Relaxed structures: Fm-3m HfN(100) on Fm-3m CoSi2(111)

6 cells of HfN(100) on 5 of CoSi2(111), with [01-1] along [1-21]; the film is strained by +1.8% and −2.0% in the plane and +0.2% along its normal. The learned potential PET-MAD placed the film on the substrate, for up to three pairs of terminations. DFT then relaxed up to 6 Å on each side of the interface, with the rest of the substrate held and the rest of the film rigid, and the same atoms of each slab alone.

The strained slab of Fm-3m HfN(100) alone (36 Hf and 36 N atoms), relaxed in r2SCAN+rVV10:
72
Lattice="0 6.5009 0 -9.3832 -3.2504 0 0 0 25.6" pbc="T T F"
N -6.868 -1.837 7.102
N -6.868 1.414 7.102
N -3.741 1.413 7.102
N -0.613 1.413 7.102
N -3.741 4.664 7.102
N -0.613 4.664 7.102
Hf -8.432 -0.212 7.284
Hf -5.305 -0.211 7.284
Hf -2.177 -0.211 7.284
Hf -8.432 3.039 7.284
Hf -5.304 3.039 7.284
Hf -2.177 3.039 7.284
N -8.432 -0.211 9.38
N -5.304 -0.211 9.381
N -2.177 -0.211 9.381
N -8.432 3.039 9.381
N -5.305 3.039 9.381
N -2.177 3.039 9.381
Hf -6.868 -1.837 9.468
Hf -6.868 1.414 9.468
Hf -3.741 1.414 9.468
Hf -0.613 1.414 9.468
Hf -3.741 4.664 9.468
Hf -0.613 4.664 9.468
Hf -8.432 -0.211 11.621
Hf -5.305 -0.211 11.621
Hf -2.177 -0.211 11.621
Hf -8.432 3.039 11.621
Hf -5.304 3.039 11.621
Hf -2.177 3.039 11.621
N -6.868 -1.836 11.732
N -6.869 1.414 11.732
N -3.741 1.414 11.732
N -0.613 1.414 11.732
N -3.741 4.665 11.732
N -0.613 4.665 11.732
Hf -6.869 -1.836 13.924
N -8.432 -0.211 13.924
N -5.305 -0.211 13.924
N -2.177 -0.211 13.924
Hf -6.869 1.414 13.924
Hf -3.741 1.414 13.924
Hf -0.613 1.414 13.924
N -8.432 3.039 13.924
N -5.305 3.039 13.924
N -2.177 3.039 13.924
Hf -3.741 4.665 13.924
Hf -0.613 4.665 13.924
N -6.865 -1.837 16.196
Hf -8.43 -0.213 16.174
Hf -5.303 -0.213 16.174
Hf -2.175 -0.212 16.174
N -6.865 1.413 16.196
N -3.737 1.413 16.196
N -0.61 1.413 16.196
Hf -8.43 3.038 16.174
Hf -5.303 3.038 16.174
Hf -2.175 3.038 16.174
N -3.737 4.664 16.196
N -0.61 4.664 16.196
Hf -6.863 -1.837 18.335
Hf -6.863 1.413 18.335
Hf -3.736 1.414 18.335
Hf -0.608 1.413 18.335
Hf -3.736 4.664 18.335
Hf -0.608 4.664 18.335
N -8.426 -0.212 18.534
N -5.298 -0.212 18.534
N -2.171 -0.212 18.534
N -8.426 3.038 18.534
N -5.298 3.038 18.534
N -2.171 3.038 18.534
